Relaxed structures from a DFT study of B substituting for Si at the (103)[010] symmetric tilt grain boundary in C11b WSi2

They can include metastable forms and reference structures, such as a clean host or a free molecule. Learned potentials proposed many of the starting structures, and made any amorphous part.

A slab (BSi139W70), relaxed in r2SCAN with the first 15 atoms held:
210
Lattice="8.029 -6.1993 0 8.029 6.1993 0 0 0 39.41" pbc="T T F"
Si 8.028 -5.709 20.717
W 6.422 -3.69 20.716
W 9.634 -3.69 20.716
Si 4.816 -1.646 20.717
Si 8.028 -1.646 20.717
Si 11.24 -1.646 20.717
Si 3.211 0.49 20.717
Si 6.422 0.49 20.717
Si 9.634 0.49 20.717
Si 12.845 0.49 20.717
W 4.816 2.509 20.716
W 8.028 2.509 20.716
W 11.24 2.509 20.716
Si 6.422 4.553 20.717
Si 9.634 4.553 20.717
Si 3.234 -0.514 6.476
Si 6.435 -0.456 6.488
Si 12.843 -0.456 6.484
Si 8.018 5.682 6.475
Si 6.47 -4.484 6.567
Si 9.629 -4.49 6.581
Si 4.764 1.714 6.567
Si 7.963 1.742 6.567
Si 11.313 1.745 6.567
W 9.641 3.638 6.64
W 4.882 -2.507 6.661
W 8.092 -2.471 6.726
W 11.184 -2.472 6.725
W 6.366 3.689 6.659
B 9.637 -0.908 7.066
Si 3.21 -2.104 8.531
W 1.607 -0.005 8.543
W 4.822 -0.004 8.548
W 8.052 -0.019 8.523
W 11.222 -0.018 8.521
W 14.451 -0.004 8.545
Si 9.638 2.026 8.52
Si 8.035 4.094 8.529
Si 8.032 -4.161 8.569
Si 6.423 -2.081 8.577
Si 12.851 -2.082 8.574
Si 3.212 2.038 8.569
Si 6.408 2.053 8.554
Si 12.867 2.054 8.556
Si 9.637 -2.146 8.703
Si 8.034 -5.794 10.571
W 6.43 -3.726 10.618
W 9.636 -3.738 10.643
Si 4.814 -1.666 10.593
Si 8.019 -1.656 10.621
Si 11.254 -1.656 10.62
Si 3.21 0.406 10.571
Si 6.418 0.413 10.566
Si 9.636 0.417 10.567
Si 12.854 0.412 10.564
W 4.814 2.474 10.618
W 8.026 2.462 10.601
W 11.246 2.462 10.602
Si 6.429 4.533 10.592
Si 9.636 4.526 10.581
Si 4.817 -3.308 12.604
Si 8.028 -3.306 12.618
Si 11.245 -3.306 12.617
W 3.213 -1.248 12.614
W 6.422 -1.243 12.619
W 9.636 -1.242 12.623
W 12.851 -1.242 12.618
Si 1.607 0.807 12.627
Si 4.816 0.814 12.62
Si 8.029 0.818 12.619
Si 11.243 0.818 12.618
Si 14.456 0.814 12.62
Si 6.426 2.892 12.603
Si 9.636 2.891 12.597
W 8.03 4.951 12.613
W 8.029 -4.954 14.645
Si 1.607 -0.814 14.628
Si 4.817 -0.812 14.628
Si 8.028 -0.811 14.629
Si 11.244 -0.811 14.629
Si 14.455 -0.812 14.628
W 3.213 1.246 14.645
W 6.424 1.247 14.642
W 9.636 1.246 14.641
W 12.848 1.247 14.642
Si 8.031 3.306 14.648
Si 11.241 3.306 14.648
Si 6.422 -2.892 14.652
Si 9.636 -2.891 14.654
Si 4.821 3.308 14.652
Si 6.424 -4.521 16.652
Si 9.636 -4.521 16.653
W 4.818 -2.46 16.665
W 8.029 -2.46 16.666
W 11.242 -2.46 16.666
Si 3.212 -0.406 16.668
Si 6.424 -0.405 16.667
Si 9.636 -0.405 16.667
Si 12.848 -0.405 16.667
Si 4.819 1.678 16.653
Si 8.03 1.678 16.651
Si 11.242 1.678 16.651
W 6.425 3.739 16.665
W 9.636 3.739 16.664
Si 8.03 5.793 16.668
Si 8.029 -4.114 18.689
Si 3.212 -2.033 18.69
Si 6.424 -2.033 18.691
Si 9.636 -2.033 18.691
Si 12.848 -2.033 18.69
W 1.607 0.023 18.677
W 4.819 0.024 18.677
W 8.03 0.024 18.676
W 11.242 0.024 18.676
W 14.453 0.023 18.677
Si 3.212 2.085 18.689
Si 6.424 2.085 18.689
Si 9.635 2.085 18.688
Si 12.847 2.085 18.688
Si 8.03 4.166 18.69
Si 8.027 -4.116 22.748
Si 3.209 -2.036 22.746
Si 6.421 -2.035 22.746
Si 9.632 -2.035 22.746
Si 12.844 -2.036 22.746
Si 3.209 2.083 22.748
Si 6.421 2.083 22.748
Si 9.633 2.083 22.748
Si 12.844 2.083 22.748
Si 8.027 4.164 22.746
W 1.602 0.022 22.754
W 4.813 0.022 22.754
W 8.025 0.022 22.754
W 11.237 0.022 22.754
W 14.448 0.022 22.754
Si 6.421 -4.52 24.784
Si 9.632 -4.52 24.784
W 4.815 -2.461 24.765
W 8.027 -2.461 24.765
W 11.238 -2.461 24.765
Si 3.209 -0.405 24.767
Si 6.421 -0.405 24.767
Si 9.632 -0.405 24.767
Si 12.844 -0.405 24.767
Si 4.815 1.679 24.784
Si 8.027 1.679 24.784
Si 11.238 1.679 24.784
W 6.421 3.739 24.765
W 9.633 3.739 24.765
Si 8.027 5.794 24.767
W 8.027 -4.952 26.793
Si 6.421 -2.892 26.789
Si 9.632 -2.892 26.789
Si 1.604 -0.814 26.805
Si 4.815 -0.814 26.805
Si 8.027 -0.814 26.805
Si 11.238 -0.814 26.805
Si 14.45 -0.814 26.805
W 3.209 1.248 26.793
W 6.421 1.248 26.793
W 9.633 1.248 26.793
W 12.844 1.248 26.793
Si 4.815 3.308 26.789
Si 8.027 3.308 26.789
Si 11.238 3.308 26.789
Si 4.816 -3.297 28.841
Si 8.027 -3.297 28.841
Si 11.239 -3.297 28.841
W 3.209 -1.237 28.794
W 6.421 -1.237 28.794
W 9.633 -1.237 28.794
W 12.844 -1.237 28.794
Si 1.604 0.827 28.817
Si 4.816 0.827 28.817
Si 8.027 0.827 28.817
Si 11.239 0.827 28.817
Si 14.45 0.827 28.817
Si 6.421 2.903 28.841
Si 9.633 2.903 28.841
W 8.027 4.962 28.794
Si 4.816 -1.659 30.849
Si 8.027 -1.659 30.849
Si 11.239 -1.659 30.849
Si 6.421 4.54 30.849
Si 9.633 4.54 30.849
Si 8.028 -5.804 30.851
W 6.421 -3.717 30.863
W 9.633 -3.717 30.863
Si 3.21 0.395 30.851
Si 6.422 0.396 30.851
Si 9.633 0.396 30.851
Si 12.845 0.395 30.851
W 4.815 2.483 30.863
W 8.027 2.483 30.863
W 11.238 2.483 30.863
W 1.606 -0.039 32.744
W 4.818 -0.039 32.744
W 8.029 -0.039 32.744
W 11.241 -0.039 32.744
W 14.452 -0.039 32.744
Si 3.205 -2.002 32.827
Si 6.417 -2.002 32.827
Si 9.629 -2.002 32.827
Si 12.84 -2.002 32.827
Si 8.023 4.198 32.827
Si 8.03 -4.215 32.917
Si 3.213 1.984 32.917
Si 6.425 1.984 32.917
Si 9.636 1.984 32.917
Si 12.848 1.984 32.917

A slab (BSi139W70), relaxed in r2SCAN with the first 15 atoms held:
210
Lattice="8.029 -6.1993 0 8.029 6.1993 0 0 0 39.41" pbc="T T F"
Si 8.028 -5.709 20.717
W 6.422 -3.69 20.716
W 9.634 -3.69 20.716
Si 4.816 -1.646 20.717
Si 8.028 -1.646 20.717
Si 11.24 -1.646 20.717
Si 3.211 0.49 20.717
Si 6.422 0.49 20.717
Si 9.634 0.49 20.717
Si 12.845 0.49 20.717
W 4.816 2.509 20.716
W 8.028 2.509 20.716
W 11.24 2.509 20.716
Si 6.422 4.553 20.717
Si 9.634 4.553 20.717
Si 3.217 -0.508 6.494
Si 6.428 -0.508 6.494
Si 9.64 -0.508 6.494
Si 12.851 -0.508 6.494
Si 8.034 5.691 6.494
Si 6.42 -4.494 6.585
Si 9.632 -4.494 6.585
Si 4.814 1.705 6.585
Si 8.026 1.705 6.585
Si 11.237 1.705 6.585
W 4.821 -2.532 6.668
W 8.033 -2.532 6.668
W 11.244 -2.532 6.668
W 6.427 3.667 6.668
W 9.639 3.667 6.668
W 1.607 -0.01 8.549
W 4.818 -0.01 8.549
W 8.03 -0.01 8.549
W 11.242 -0.01 8.549
W 14.453 -0.01 8.549
Si 8.031 -4.152 8.563
Si 3.214 -2.097 8.56
Si 6.425 -2.097 8.56
Si 9.637 -2.097 8.56
Si 12.848 -2.097 8.56
Si 3.213 2.048 8.563
Si 6.425 2.048 8.563
Si 9.636 2.048 8.563
Si 12.848 2.048 8.563
Si 8.031 4.102 8.56
Si 8.03 -5.789 10.571
W 6.424 -3.73 10.618
W 9.636 -3.73 10.618
Si 4.819 -1.666 10.595
Si 8.03 -1.666 10.595
Si 11.242 -1.666 10.595
Si 3.213 0.41 10.571
Si 6.425 0.411 10.571
Si 9.636 0.411 10.571
Si 12.848 0.411 10.571
W 4.819 2.47 10.618
W 8.03 2.47 10.618
W 11.242 2.47 10.618
Si 6.425 4.533 10.595
Si 9.636 4.533 10.595
Si 4.819 -3.307 12.607
Si 8.03 -3.307 12.607
Si 11.242 -3.307 12.607
W 3.213 -1.244 12.619
W 6.424 -1.244 12.619
W 9.636 -1.244 12.619
W 12.848 -1.244 12.619
Si 1.607 0.815 12.619
Si 4.819 0.815 12.619
Si 8.03 0.815 12.619
Si 11.242 0.815 12.619
Si 14.453 0.815 12.619
Si 6.424 2.893 12.607
Si 9.636 2.893 12.607
W 8.03 4.955 12.619
W 8.03 -4.953 14.645
Si 6.424 -2.892 14.649
Si 9.636 -2.892 14.649
Si 1.607 -0.812 14.627
Si 4.819 -0.812 14.627
Si 8.03 -0.812 14.627
Si 11.242 -0.812 14.627
Si 14.453 -0.812 14.627
W 3.213 1.247 14.645
W 6.424 1.247 14.645
W 9.636 1.247 14.645
W 12.847 1.247 14.645
Si 4.818 3.307 14.649
Si 8.03 3.307 14.649
Si 11.242 3.307 14.649
Si 6.424 -4.522 16.652
Si 9.636 -4.522 16.652
W 4.818 -2.46 16.666
W 8.03 -2.46 16.666
W 11.241 -2.46 16.666
Si 3.212 -0.406 16.667
Si 6.424 -0.406 16.667
Si 9.636 -0.406 16.667
Si 12.847 -0.406 16.667
Si 4.818 1.678 16.652
Si 8.03 1.678 16.652
Si 11.242 1.678 16.651
W 6.424 3.739 16.666
W 9.636 3.739 16.666
Si 8.03 5.793 16.667
Si 8.029 -4.115 18.688
Si 3.212 -2.034 18.69
Si 6.424 -2.034 18.69
Si 9.635 -2.034 18.69
Si 12.847 -2.034 18.69
W 1.607 0.023 18.678
W 4.819 0.023 18.678
W 8.03 0.023 18.678
W 11.242 0.023 18.678
W 14.453 0.023 18.678
Si 3.212 2.085 18.688
Si 6.424 2.085 18.688
Si 9.635 2.085 18.688
Si 12.847 2.085 18.688
Si 8.03 4.166 18.69
Si 8.027 -4.116 22.747
Si 3.209 -2.035 22.746
Si 6.421 -2.036 22.746
Si 9.633 -2.036 22.746
Si 12.844 -2.036 22.746
Si 3.209 2.083 22.747
Si 6.421 2.083 22.747
Si 9.633 2.084 22.747
Si 12.844 2.083 22.747
Si 8.027 4.164 22.746
W 1.602 0.022 22.754
W 4.813 0.022 22.754
W 8.025 0.023 22.753
W 11.237 0.023 22.753
W 14.449 0.022 22.754
Si 6.422 -4.52 24.784
Si 9.633 -4.522 24.786
W 4.815 -2.461 24.765
W 8.027 -2.461 24.763
W 11.239 -2.461 24.763
Si 3.209 -0.405 24.768
Si 6.421 -0.406 24.767
Si 9.633 -0.405 24.766
Si 12.844 -0.406 24.767
Si 4.814 1.679 24.785
Si 8.027 1.679 24.783
Si 11.238 1.679 24.783
W 6.422 3.738 24.765
W 9.633 3.74 24.765
Si 8.027 5.794 24.768
W 8.028 -4.953 26.795
Si 6.422 -2.894 26.79
Si 9.633 -2.894 26.787
Si 1.604 -0.814 26.811
Si 4.815 -0.814 26.806
Si 8.028 -0.817 26.803
Si 11.238 -0.817 26.803
Si 14.451 -0.814 26.806
W 3.209 1.246 26.795
W 6.422 1.248 26.789
W 12.843 1.248 26.789
W 9.633 1.25 26.791
Si 4.815 3.306 26.79
Si 8.028 3.31 26.79
Si 11.237 3.309 26.79
Si 4.81 -3.292 28.835
Si 8.029 -3.298 28.846
Si 11.237 -3.298 28.846
W 3.208 -1.235 28.799
W 6.421 -1.236 28.79
W 9.633 -1.242 28.78
W 12.845 -1.236 28.79
Si 1.604 0.834 28.827
Si 4.821 0.825 28.819
Si 8.022 0.823 28.809
Si 11.245 0.823 28.809
Si 14.445 0.825 28.819
Si 6.427 2.907 28.836
Si 9.633 2.905 28.842
W 8.029 4.964 28.8
W 6.4 -3.724 30.836
Si 9.634 0.408 30.8
W 4.836 2.475 30.837
Si 8.017 -5.785 30.858
W 9.632 -3.672 30.892
Si 4.824 -1.672 30.868
Si 8.001 -1.69 30.862
Si 11.267 -1.691 30.862
Si 3.222 0.414 30.859
Si 6.435 0.377 30.86
Si 12.832 0.378 30.86
W 8.036 2.482 30.871
W 11.229 2.481 30.869
Si 6.413 4.529 30.867
Si 9.634 4.566 30.851
B 9.634 -1.707 32.307
W 8.104 -0.086 32.719
W 11.168 -0.086 32.718
W 1.607 0.021 32.743
Si 3.176 -1.979 32.836
W 4.829 -0.052 32.752
W 14.442 -0.049 32.751
Si 8.055 4.223 32.834
Si 7.932 -4.155 32.913
Si 6.484 -2.048 32.886
Si 12.78 -2.049 32.887
Si 3.309 2.041 32.917
Si 6.418 1.956 32.899
Si 9.638 2.02 32.908
Si 12.849 1.956 32.899

A slab (BSi139W70), relaxed in r2SCAN with the first 15 atoms held:
210
Lattice="8.029 -6.1993 0 8.029 6.1993 0 0 0 39.41" pbc="T T F"
Si 8.028 -5.709 20.717
W 6.422 -3.69 20.716
W 9.634 -3.69 20.716
Si 4.816 -1.646 20.717
Si 8.028 -1.646 20.717
Si 11.24 -1.646 20.717
Si 3.211 0.49 20.717
Si 6.422 0.49 20.717
Si 9.634 0.49 20.717
Si 12.845 0.49 20.717
W 4.816 2.509 20.716
W 8.028 2.509 20.716
W 11.24 2.509 20.716
Si 6.422 4.553 20.717
Si 9.634 4.553 20.717
Si 3.217 -0.508 6.495
Si 6.429 -0.508 6.495
Si 9.64 -0.508 6.495
Si 12.852 -0.508 6.495
Si 8.034 5.692 6.495
Si 6.421 -4.494 6.585
Si 9.632 -4.494 6.585
Si 4.815 1.706 6.585
Si 8.026 1.706 6.585
Si 11.238 1.706 6.586
W 4.822 -2.531 6.668
W 8.033 -2.531 6.668
W 11.245 -2.531 6.668
W 6.427 3.668 6.668
W 9.639 3.668 6.668
W 1.607 -0.009 8.549
W 4.819 -0.009 8.549
W 8.03 -0.009 8.549
W 11.242 -0.009 8.549
W 14.454 -0.009 8.549
Si 8.031 -4.151 8.563
Si 3.214 -2.097 8.56
Si 6.426 -2.097 8.56
Si 9.637 -2.097 8.56
Si 12.849 -2.097 8.56
Si 3.214 2.048 8.563
Si 6.425 2.048 8.563
Si 9.637 2.048 8.563
Si 12.849 2.048 8.563
Si 8.031 4.103 8.56
Si 8.031 -5.788 10.571
W 6.425 -3.729 10.618
W 9.636 -3.729 10.618
Si 4.819 -1.666 10.595
Si 8.031 -1.666 10.595
Si 11.242 -1.666 10.595
Si 3.213 0.411 10.571
Si 6.425 0.411 10.571
Si 9.637 0.411 10.571
Si 12.848 0.411 10.571
W 4.819 2.47 10.618
W 8.03 2.47 10.618
W 11.242 2.47 10.618
Si 6.425 4.534 10.595
Si 9.637 4.534 10.595
Si 4.819 -3.306 12.607
Si 8.031 -3.306 12.607
Si 11.242 -3.306 12.607
W 3.213 -1.244 12.619
W 6.425 -1.244 12.619
W 9.636 -1.244 12.619
W 12.848 -1.244 12.619
Si 1.607 0.816 12.62
Si 4.819 0.816 12.62
Si 8.031 0.816 12.62
Si 11.242 0.816 12.62
Si 14.454 0.816 12.62
Si 6.425 2.893 12.607
Si 9.636 2.893 12.607
W 8.031 4.956 12.619
W 8.03 -4.952 14.645
Si 6.425 -2.892 14.65
Si 9.636 -2.892 14.65
Si 1.607 -0.812 14.628
Si 4.819 -0.812 14.628
Si 8.03 -0.812 14.628
Si 11.242 -0.812 14.628
Si 14.454 -0.812 14.628
W 3.213 1.247 14.645
W 6.425 1.247 14.645
W 9.636 1.247 14.645
W 12.848 1.247 14.645
Si 4.819 3.307 14.65
Si 8.03 3.307 14.65
Si 11.242 3.307 14.65
Si 6.425 -4.521 16.652
Si 9.636 -4.521 16.652
W 4.819 -2.46 16.666
W 8.03 -2.46 16.666
W 11.242 -2.46 16.666
Si 3.213 -0.406 16.667
Si 6.424 -0.406 16.667
Si 9.636 -0.406 16.667
Si 12.848 -0.406 16.667
Si 4.819 1.678 16.652
Si 8.03 1.678 16.652
Si 11.242 1.678 16.652
W 6.424 3.739 16.666
W 9.636 3.739 16.666
Si 8.03 5.794 16.667
Si 8.03 -4.114 18.689
Si 3.213 -2.034 18.69
Si 6.424 -2.034 18.69
Si 9.636 -2.034 18.69
Si 12.847 -2.034 18.69
W 1.608 0.023 18.678
W 4.819 0.023 18.677
W 8.031 0.023 18.678
W 11.243 0.023 18.677
W 14.454 0.023 18.678
Si 3.212 2.085 18.688
Si 6.424 2.085 18.689
Si 9.636 2.085 18.689
Si 12.847 2.085 18.688
Si 8.03 4.166 18.69
Si 8.026 -4.116 22.748
Si 3.209 -2.035 22.746
Si 6.421 -2.035 22.746
Si 9.632 -2.035 22.746
Si 12.843 -2.035 22.746
Si 3.209 2.084 22.748
Si 6.42 2.084 22.748
Si 9.633 2.084 22.748
Si 12.844 2.084 22.748
Si 8.026 4.163 22.746
W 1.601 0.023 22.752
W 4.813 0.023 22.753
W 8.024 0.023 22.754
W 11.236 0.023 22.753
W 14.448 0.023 22.752
Si 6.42 -4.519 24.785
Si 9.632 -4.519 24.785
W 4.816 -2.459 24.764
W 8.026 -2.46 24.764
W 11.237 -2.459 24.764
Si 3.209 -0.404 24.768
Si 6.421 -0.404 24.767
Si 9.632 -0.404 24.767
Si 12.844 -0.403 24.768
Si 4.811 1.679 24.788
Si 8.026 1.681 24.785
Si 11.242 1.679 24.788
W 6.42 3.739 24.762
W 9.633 3.739 24.762
Si 8.027 5.794 24.766
W 8.026 -4.948 26.79
Si 6.42 -2.894 26.792
Si 9.633 -2.894 26.792
Si 1.607 -0.806 26.801
Si 4.814 -0.812 26.805
Si 8.027 -0.814 26.806
Si 11.239 -0.812 26.805
Si 14.447 -0.806 26.801
W 6.42 1.248 26.792
W 9.632 1.248 26.792
W 3.207 1.25 26.793
W 12.846 1.25 26.793
Si 4.815 3.31 26.788
Si 8.027 3.313 26.79
Si 11.238 3.31 26.788
Si 4.817 -3.296 28.838
Si 8.027 -3.293 28.833
Si 11.237 -3.296 28.839
W 3.207 -1.229 28.787
W 6.42 -1.236 28.796
W 9.633 -1.236 28.796
W 12.846 -1.229 28.787
Si 4.809 0.831 28.815
Si 8.027 0.83 28.817
Si 11.244 0.832 28.814
Si 6.418 2.907 28.84
Si 9.636 2.906 28.84
W 8.027 4.961 28.771
Si 1.543 0.81 28.863
Si 14.511 0.81 28.862
Si 4.808 -1.654 30.848
Si 11.246 -1.653 30.847
Si 3.207 0.412 30.832
Si 12.848 0.413 30.831
W 8.027 2.491 30.849
Si 6.488 4.61 30.796
Si 9.566 4.609 30.796
B 8.027 -5.723 30.908
W 6.445 -3.732 30.85
W 9.608 -3.731 30.852
Si 8.026 -1.657 30.851
Si 6.418 0.401 30.856
Si 9.636 0.401 30.856
W 4.818 2.499 30.867
W 11.235 2.498 30.866
W 1.508 0.007 32.662
W 4.791 -0.028 32.739
W 8.028 -0.04 32.745
W 11.267 -0.028 32.739
W 14.549 0.009 32.662
Si 8.028 -4.146 32.843
Si 6.376 -2.003 32.837
Si 9.669 -2.002 32.834
Si 3.12 -1.946 32.776
Si 12.924 -1.944 32.775
Si 8.02 4.179 32.814
Si 3.168 1.983 32.891
Si 6.431 2.003 32.911
Si 9.629 2.001 32.911
Si 12.895 1.986 32.892
